Relaxed point defects in Bi4LaCs5Te10 (C2/m)

Each is one defect in a periodic cell, named by the atoms that it adds and removes. Nearby atoms may have rearranged, and its site needn't be the most stable one. Unless it was free, the lattice is the bulk crystal's, which may come from another functional.

One Te vacancy (Bi16Cs20La4Te39), relaxed in r2SCAN+rVV10:
79
Lattice="3.987 -11.5198 0.0016 -19.9352 11.5198 -0.0078 -3.9785 11.5198 -17.7799" pbc="T T T"
La -11.961 6.935 -17.759
Bi -15.947 9.234 -17.776
Bi -11.957 11.518 -17.768
Bi -15.943 13.797 -17.775
Bi -7.971 13.794 -17.773
La -19.933 16.102 -17.763
La -11.959 16.098 -17.768
Te -17.288 11.511 -16.061
Te -9.3 11.508 -16.068
Te -1.342 2.233 -15.997
Te -5.273 4.562 -15.984
Te -9.262 6.964 -15.989
Te -13.33 9.282 -15.998
Te -5.331 9.268 -16.018
Te -13.314 13.758 -15.995
Te -17.243 16.073 -15.967
Te -21.244 18.48 -15.977
Cs -2.704 -0.028 -13.286
Cs -6.617 2.274 -13.32
Cs -10.569 4.643 -13.308
Cs -2.598 4.571 -13.282
Cs -14.596 6.911 -13.31
Cs -6.599 6.928 -13.303
Cs -10.658 9.241 -13.295
Cs -18.598 9.271 -13.294
Cs -14.727 11.544 -13.28
Cs -18.581 13.756 -13.301
Te -9.268 2.313 -10.653
Te -13.293 4.615 -10.662
Te -1.273 -2.311 -10.592
Te -5.315 -0.01 -10.599
Te -1.236 2.22 -10.609
Te -5.284 4.607 -10.63
Te -17.301 6.938 -10.618
Te -9.285 6.941 -10.637
Te -13.377 9.278 -10.638
Bi -7.915 4.634 -8.962
Bi -12.068 7.023 -8.957
Bi -16.229 9.412 -8.956
Bi -19.573 11.387 -9.034
Bi -3.972 -2.291 -8.871
Bi -7.979 0.034 -8.917
Bi -15.912 4.612 -8.917
Bi -4.007 6.833 -8.927
Bi -3.877 2.198 -8.837
Bi -11.9 2.434 -8.763
Te -2.64 -0.015 -7.174
Te -6.637 2.313 -7.195
Te -10.635 4.62 -7.213
Te -2.624 4.573 -7.155
Te -14.629 6.939 -7.227
Te -10.667 9.207 -7.187
Te -14.669 11.554 -7.201
Te -18.54 13.795 -7.207
Te -6.661 6.9 -7.15
Te -18.615 9.205 -7.123
Cs -1.349 -2.278 -4.451
Cs -5.307 -0.004 -4.499
Cs -9.29 2.273 -4.477
Cs -1.288 2.254 -4.482
Cs -13.334 4.612 -4.494
Cs -5.329 4.584 -4.477
Cs -17.277 6.892 -4.474
Cs -9.36 6.905 -4.465
Cs -13.315 9.242 -4.488
Cs -17.235 11.533 -4.451
Te 1.307 -6.968 -1.787
Te -2.701 -4.579 -1.795
Te -6.631 -2.256 -1.758
Te -6.619 2.244 -1.75
Te -14.59 2.258 -1.751
Te -10.676 4.558 -1.781
Te -14.651 6.954 -1.779
Te -18.582 9.263 -1.775
Te -10.629 -0.001 -1.702
Te -2.659 0.003 -1.714
La -0.005 -4.593 -0.005
Bi -3.996 -2.281 -0.006
Bi -0.017 -0.006 0
